Relaxed surfaces of Si3WTa11B14Ti (Pmmn)

Miller indices refer to the conventional cell with roughly a = 3.3 Å, b = 3.1 Å, c = 64.2 Å. A slab's termination, or an adsorbate's site, needn't be the most stable one. Unless it was free, the lattice is the bulk crystal's, which may come from another functional.

A (001) slab with Si6W2 beyond the crystal's formula (B28Si12Ta22Ti2W4), relaxed in r2SCAN:
68
Lattice="3.1434 0 0 0 3.272 0 0 0 88.202" pbc="T T F"
Si 2.358 2.454 7.407
Si 0.786 0.818 8.692
W 2.358 2.454 10.058
Si 0.786 0.818 11.326
Si 2.358 2.454 12.663
W 0.786 0.818 13.976
Si 2.358 2.454 15.264
Si 0.786 0.818 16.565
Ta 2.358 2.454 17.97
B 0.786 0.818 18.835
B 2.358 0.818 19.792
Ta 0.786 2.454 20.546
Ta 2.358 0.818 22.369
B 0.786 2.454 23.112
B 2.358 2.454 24.151
Ta 0.786 0.818 24.896
Ta 2.358 2.454 26.71
B 0.786 0.818 27.458
B 2.358 0.818 28.405
Ti 0.786 2.454 29.273
B 2.358 0.818 30.141
B 0.786 0.818 31.013
Ta 2.358 2.454 31.914
B 0.786 0.818 32.808
B 2.358 0.818 33.781
Ta 0.786 2.454 34.504
Ta 2.358 0.818 36.322
B 0.786 2.454 37.063
B 2.358 2.454 38.111
Ta 0.786 0.818 38.848
Ta 2.358 2.454 40.664
B 0.786 0.818 41.407
B 2.358 0.818 42.451
Ta 0.786 2.454 43.192
Ta 2.358 0.818 45.01
B 0.786 2.454 45.751
B 2.358 2.454 46.795
Ta 0.786 0.818 47.538
Ta 2.358 2.454 49.354
B 0.786 0.818 50.091
B 2.358 0.818 51.138
Ta 0.786 2.454 51.88
Ta 2.358 0.818 53.698
B 0.786 2.454 54.421
B 2.358 2.454 55.394
Ta 0.786 0.818 56.288
B 2.358 2.454 57.189
B 0.786 2.454 58.061
Ti 2.358 0.818 58.929
B 0.786 2.454 59.797
B 2.358 2.454 60.744
Ta 0.786 0.818 61.492
Ta 2.358 2.454 63.306
B 0.786 0.818 64.051
B 2.358 0.818 65.09
Ta 0.786 2.454 65.833
Ta 2.358 0.818 67.656
B 0.786 2.454 68.41
B 2.358 2.454 69.367
Ta 0.786 0.818 70.232
Si 2.358 2.454 71.637
Si 0.786 0.818 72.938
W 2.358 2.454 74.226
Si 0.786 0.818 75.539
Si 2.358 2.454 76.876
W 0.786 0.818 78.144
Si 2.358 2.454 79.51
Si 0.786 0.818 80.795

A (001) slab with Si4W2 beyond the crystal's formula (B28Si10Ta22Ti2W4), relaxed in r2SCAN:
66
Lattice="3.1434 0 0 0 3.272 0 0 0 85.5991" pbc="T T F"
Si 0.786 0.818 7.53
W 2.358 2.454 8.795
Si 0.786 0.818 10.052
Si 2.358 2.454 11.35
W 0.786 0.818 12.664
Si 2.358 2.454 13.957
Si 0.786 0.818 15.263
Ta 2.358 2.454 16.661
B 0.786 0.818 17.527
B 2.358 0.818 18.484
Ta 0.786 2.454 19.237
Ta 2.358 0.818 21.062
B 0.786 2.454 21.805
B 2.358 2.454 22.844
Ta 0.786 0.818 23.59
Ta 2.358 2.454 25.404
B 0.786 0.818 26.152
B 2.358 0.818 27.099
Ti 0.786 2.454 27.968
B 2.358 0.818 28.836
B 0.786 0.818 29.707
Ta 2.358 2.454 30.608
B 0.786 0.818 31.503
B 2.358 0.818 32.476
Ta 0.786 2.454 33.2
Ta 2.358 0.818 35.018
B 0.786 2.454 35.76
B 2.358 2.454 36.807
Ta 0.786 0.818 37.544
Ta 2.358 2.454 39.361
B 0.786 0.818 40.105
B 2.358 0.818 41.149
Ta 0.786 2.454 41.89
Ta 2.358 0.818 43.709
B 0.786 2.454 44.45
B 2.358 2.454 45.494
Ta 0.786 0.818 46.238
Ta 2.358 2.454 48.055
B 0.786 0.818 48.792
B 2.358 0.818 49.839
Ta 0.786 2.454 50.581
Ta 2.358 0.818 52.399
B 0.786 2.454 53.123
B 2.358 2.454 54.096
Ta 0.786 0.818 54.991
B 2.358 2.454 55.892
B 0.786 2.454 56.764
Ti 2.358 0.818 57.631
B 0.786 2.454 58.5
B 2.358 2.454 59.447
Ta 0.786 0.818 60.195
Ta 2.358 2.454 62.009
B 0.786 0.818 62.755
B 2.358 0.818 63.794
Ta 0.786 2.454 64.537
Ta 2.358 0.818 66.362
B 0.786 2.454 67.115
B 2.358 2.454 68.072
Ta 0.786 0.818 68.938
Si 2.358 2.454 70.336
Si 0.786 0.818 71.642
W 2.358 2.454 72.935
Si 0.786 0.818 74.249
Si 2.358 2.454 75.548
W 0.786 0.818 76.804
Si 2.358 2.454 78.069

A (001) slab with Si2 beyond the crystal's formula (B56Si14Ta44Ti4W4), relaxed in r2SCAN:
122
Lattice="3.1434 0 0 0 6.544 0 0 0 80.4085" pbc="T T F"
Si 0.786 0.819 7.482
Si 2.358 2.402 8.735
Si 2.358 5.779 8.735
W 0.786 4.09 10.039
W 0.786 0.818 10.117
Si 2.358 2.467 11.345
Si 2.358 5.714 11.345
Si 0.786 4.09 12.618
Si 0.786 0.818 12.663
Ta 2.358 2.463 14.068
Ta 2.358 5.718 14.068
B 0.786 0.818 14.93
B 0.786 4.09 14.93
B 2.358 0.818 15.887
B 2.358 4.09 15.889
Ta 0.786 2.455 16.645
Ta 0.786 5.725 16.645
Ta 2.358 0.818 18.468
Ta 2.358 4.09 18.468
B 0.786 2.454 19.21
B 0.786 5.726 19.21
B 2.358 2.454 20.25
B 2.358 5.726 20.25
Ta 0.786 0.818 20.995
Ta 0.786 4.09 20.995
Ta 2.358 2.454 22.809
Ta 2.358 5.726 22.809
B 0.786 0.818 23.558
B 0.786 4.09 23.558
B 2.358 0.818 24.504
B 2.358 4.09 24.504
Ti 0.786 2.454 25.374
Ti 0.786 5.726 25.374
B 2.358 0.818 26.241
B 2.358 4.09 26.241
B 0.786 0.818 27.112
B 0.786 4.09 27.112
Ta 2.358 2.454 28.013
Ta 2.358 5.726 28.013
B 0.786 0.818 28.908
B 0.786 4.09 28.908
B 2.358 0.818 29.881
B 2.358 4.09 29.881
Ta 0.786 2.454 30.604
Ta 0.786 5.726 30.604
Ta 2.358 0.818 32.422
Ta 2.358 4.09 32.423
B 0.786 2.454 33.164
B 0.786 5.726 33.165
B 2.358 2.454 34.212
B 2.358 5.726 34.212
Ta 0.786 0.818 34.949
Ta 0.786 4.09 34.949
Ta 2.358 2.454 36.766
Ta 2.358 5.726 36.766
B 0.786 0.818 37.509
B 0.786 4.09 37.509
B 2.358 0.818 38.554
B 2.358 4.09 38.554
Ta 0.786 2.454 39.295
Ta 0.786 5.726 39.295
Ta 2.358 0.818 41.114
Ta 2.358 4.09 41.114
B 0.786 2.454 41.855
B 0.786 5.726 41.855
B 2.358 2.454 42.899
B 2.358 5.726 42.899
Ta 0.786 0.818 43.643
Ta 0.786 4.09 43.643
Ta 2.358 2.454 45.459
Ta 2.358 5.726 45.46
B 0.786 0.818 46.197
B 0.786 4.09 46.197
B 2.358 0.818 47.244
B 2.358 4.09 47.244
Ta 0.786 2.454 47.986
Ta 0.786 5.726 47.986
Ta 2.358 0.818 49.804
Ta 2.358 4.09 49.804
B 0.786 2.454 50.528
B 0.786 5.726 50.528
B 2.358 2.454 51.5
B 2.358 5.726 51.501
Ta 0.786 0.818 52.395
Ta 0.786 4.09 52.395
B 2.358 2.454 53.296
B 2.358 5.726 53.297
B 0.786 2.454 54.167
B 0.786 5.726 54.167
Ti 2.358 0.818 55.035
Ti 2.358 4.09 55.035
B 0.786 2.454 55.904
B 0.786 5.726 55.905
B 2.358 2.454 56.85
B 2.358 5.726 56.85
Ta 0.786 0.818 57.599
Ta 0.786 4.09 57.599
Ta 2.358 2.454 59.413
Ta 2.358 5.726 59.413
B 0.786 0.818 60.159
B 0.786 4.09 60.159
B 2.358 0.818 61.199
B 2.358 4.09 61.199
Ta 0.786 2.454 61.941
Ta 0.786 5.726 61.941
Ta 2.358 0.819 63.763
Ta 2.358 4.089 63.763
B 0.786 2.454 64.52
B 0.786 5.726 64.521
B 2.358 2.454 65.478
B 2.358 5.726 65.478
Ta 0.786 0.826 66.341
Ta 0.786 4.081 66.341
Si 2.358 5.726 67.746
Si 2.358 2.454 67.79
Si 0.786 0.83 69.064
Si 0.786 4.077 69.064
W 2.358 5.726 70.291
W 2.358 2.454 70.37
Si 0.786 0.765 71.674
Si 0.786 4.142 71.674
Si 2.358 5.725 72.927

A (001) slab with B28Si2Ta22Ti2 beyond the crystal's formula (B56Si8Ta44Ti4W2), relaxed in r2SCAN:
114
Lattice="3.1434 0 0 0 3.272 0 0 0 134.1404" pbc="T T F"
Si 0.786 0.818 7.504
Ta 2.358 2.454 8.884
B 0.786 0.818 9.674
B 2.358 0.818 10.684
Ta 0.786 2.454 11.424
Ta 2.358 0.818 13.239
B 0.786 2.454 13.987
B 2.358 2.454 15.025
Ta 0.786 0.818 15.771
Ta 2.358 2.454 17.585
B 0.786 0.818 18.334
B 2.358 0.818 19.279
Ti 0.786 2.454 20.149
B 2.358 0.818 21.017
B 0.786 0.818 21.887
Ta 2.358 2.454 22.788
B 0.786 0.818 23.684
B 2.358 0.818 24.656
Ta 0.786 2.454 25.38
Ta 2.358 0.818 27.199
B 0.786 2.454 27.94
B 2.358 2.454 28.988
Ta 0.786 0.818 29.725
Ta 2.358 2.454 31.542
B 0.786 0.818 32.285
B 2.358 0.818 33.33
Ta 0.786 2.454 34.071
Ta 2.358 0.818 35.89
B 0.786 2.454 36.631
B 2.358 2.454 37.675
Ta 0.786 0.818 38.419
Ta 2.358 2.454 40.236
B 0.786 0.818 40.974
B 2.358 0.818 42.02
Ta 0.786 2.454 42.763
Ta 2.358 0.818 44.581
B 0.786 2.454 45.305
B 2.358 2.454 46.278
Ta 0.786 0.818 47.173
B 2.358 2.454 48.074
B 0.786 2.454 48.946
Ti 2.358 0.818 49.814
B 0.786 2.454 50.682
B 2.358 2.454 51.63
Ta 0.786 0.818 52.378
Ta 2.358 2.454 54.191
B 0.786 0.818 54.935
B 2.358 0.818 55.976
Ta 0.786 2.454 56.718
Ta 2.358 0.818 58.543
B 0.786 2.454 59.294
B 2.358 2.454 60.25
Ta 0.786 0.818 61.122
Si 2.358 2.454 62.512
Si 0.786 0.818 63.813
W 2.358 2.454 65.121
Si 0.786 0.818 66.406
Si 2.358 2.454 67.735
W 0.786 0.818 69.02
Si 2.358 2.454 70.328
Si 0.786 0.818 71.629
Ta 2.358 2.454 73.018
B 0.786 0.818 73.89
B 2.358 0.818 74.846
Ta 0.786 2.454 75.597
Ta 2.358 0.818 77.422
B 0.786 2.454 78.164
B 2.358 2.454 79.205
Ta 0.786 0.818 79.949
Ta 2.358 2.454 81.763
B 0.786 0.818 82.51
B 2.358 0.818 83.458
Ti 0.786 2.454 84.326
B 2.358 0.818 85.194
B 0.786 0.818 86.067
Ta 2.358 2.454 86.968
B 0.786 0.818 87.862
B 2.358 0.818 88.835
Ta 0.786 2.454 89.559
Ta 2.358 0.818 91.377
B 0.786 2.454 92.12
B 2.358 2.454 93.167
Ta 0.786 0.818 93.904
Ta 2.358 2.454 95.721
B 0.786 0.818 96.465
B 2.358 0.818 97.509
Ta 0.786 2.454 98.25
Ta 2.358 0.818 100.069
B 0.786 2.454 100.81
B 2.358 2.454 101.855
Ta 0.786 0.818 102.598
Ta 2.358 2.454 104.415
B 0.786 0.818 105.152
B 2.358 0.818 106.2
Ta 0.786 2.454 106.942
Ta 2.358 0.818 108.76
B 0.786 2.454 109.484
B 2.358 2.454 110.456
Ta 0.786 0.818 111.352
B 2.358 2.454 112.254
B 0.786 2.454 113.123
Ti 2.358 0.818 113.992
B 0.786 2.454 114.862
B 2.358 2.454 115.806
Ta 0.786 0.818 116.555
Ta 2.358 2.454 118.37
B 0.786 0.818 119.115
B 2.358 0.818 120.154
Ta 0.786 2.454 120.901
Ta 2.358 0.818 122.717
B 0.786 2.454 123.456
B 2.358 2.454 124.467
Ta 0.786 0.818 125.256
Si 2.358 2.454 126.636

A (001) slab with B28Si4Ta22Ti2 beyond the crystal's formula (B56Si10Ta44Ti4W2), relaxed in r2SCAN:
116
Lattice="3.1434 0 0 0 3.272 0 0 0 136.7432" pbc="T T F"
Si 2.358 2.454 7.496
Si 0.786 0.818 8.703
Ta 2.358 2.454 10.19
B 0.786 0.818 10.993
B 2.358 0.818 11.993
Ta 0.786 2.454 12.739
Ta 2.358 0.818 14.561
B 0.786 2.454 15.3
B 2.358 2.454 16.343
Ta 0.786 0.818 17.087
Ta 2.358 2.454 18.901
B 0.786 0.818 19.65
B 2.358 0.818 20.596
Ti 0.786 2.454 21.464
B 2.358 0.818 22.333
B 0.786 0.818 23.203
Ta 2.358 2.454 24.105
B 0.786 0.818 24.999
B 2.358 0.818 25.972
Ta 0.786 2.454 26.695
Ta 2.358 0.818 28.513
B 0.786 2.454 29.255
B 2.358 2.454 30.302
Ta 0.786 0.818 31.039
Ta 2.358 2.454 32.856
B 0.786 0.818 33.599
B 2.358 0.818 34.643
Ta 0.786 2.454 35.384
Ta 2.358 0.818 37.202
B 0.786 2.454 37.943
B 2.358 2.454 38.987
Ta 0.786 0.818 39.731
Ta 2.358 2.454 41.547
B 0.786 0.818 42.285
B 2.358 0.818 43.331
Ta 0.786 2.454 44.074
Ta 2.358 0.818 45.891
B 0.786 2.454 46.614
B 2.358 2.454 47.588
Ta 0.786 0.818 48.482
B 2.358 2.454 49.382
B 0.786 2.454 50.254
Ti 2.358 0.818 51.122
B 0.786 2.454 51.99
B 2.358 2.454 52.938
Ta 0.786 0.818 53.684
Ta 2.358 2.454 55.498
B 0.786 0.818 56.241
B 2.358 0.818 57.282
Ta 0.786 2.454 58.023
Ta 2.358 0.818 59.848
B 0.786 2.454 60.599
B 2.358 2.454 61.555
Ta 0.786 0.818 62.426
Si 2.358 2.454 63.815
Si 0.786 0.818 65.115
W 2.358 2.454 66.423
Si 0.786 0.818 67.707
Si 2.358 2.454 69.036
W 0.786 0.818 70.32
Si 2.358 2.454 71.628
Si 0.786 0.818 72.929
Ta 2.358 2.454 74.317
B 0.786 0.818 75.188
B 2.358 0.818 76.144
Ta 0.786 2.454 76.896
Ta 2.358 0.818 78.72
B 0.786 2.454 79.461
B 2.358 2.454 80.502
Ta 0.786 0.818 81.246
Ta 2.358 2.454 83.059
B 0.786 0.818 83.806
B 2.358 0.818 84.753
Ti 0.786 2.454 85.621
B 2.358 0.818 86.489
B 0.786 0.818 87.361
Ta 2.358 2.454 88.262
B 0.786 0.818 89.156
B 2.358 0.818 90.129
Ta 0.786 2.454 90.852
Ta 2.358 0.818 92.67
B 0.786 2.454 93.412
B 2.358 2.454 94.459
Ta 0.786 0.818 95.196
Ta 2.358 2.454 97.012
B 0.786 0.818 97.756
B 2.358 0.818 98.8
Ta 0.786 2.454 99.541
Ta 2.358 0.818 101.359
B 0.786 2.454 102.1
B 2.358 2.454 103.144
Ta 0.786 0.818 103.888
Ta 2.358 2.454 105.704
B 0.786 0.818 106.441
B 2.358 0.818 107.488
Ta 0.786 2.454 108.23
Ta 2.358 0.818 110.048
B 0.786 2.454 110.772
B 2.358 2.454 111.744
Ta 0.786 0.818 112.639
B 2.358 2.454 113.54
B 0.786 2.454 114.41
Ti 2.358 0.818 115.279
B 0.786 2.454 116.148
B 2.358 2.454 117.093
Ta 0.786 0.818 117.842
Ta 2.358 2.454 119.656
B 0.786 0.818 120.4
B 2.358 0.818 121.443
Ta 0.786 2.454 122.182
Ta 2.358 0.818 124.004
B 0.786 2.454 124.75
B 2.358 2.454 125.751
Ta 0.786 0.818 126.553
Si 2.358 2.454 128.04
Si 0.786 0.818 129.247
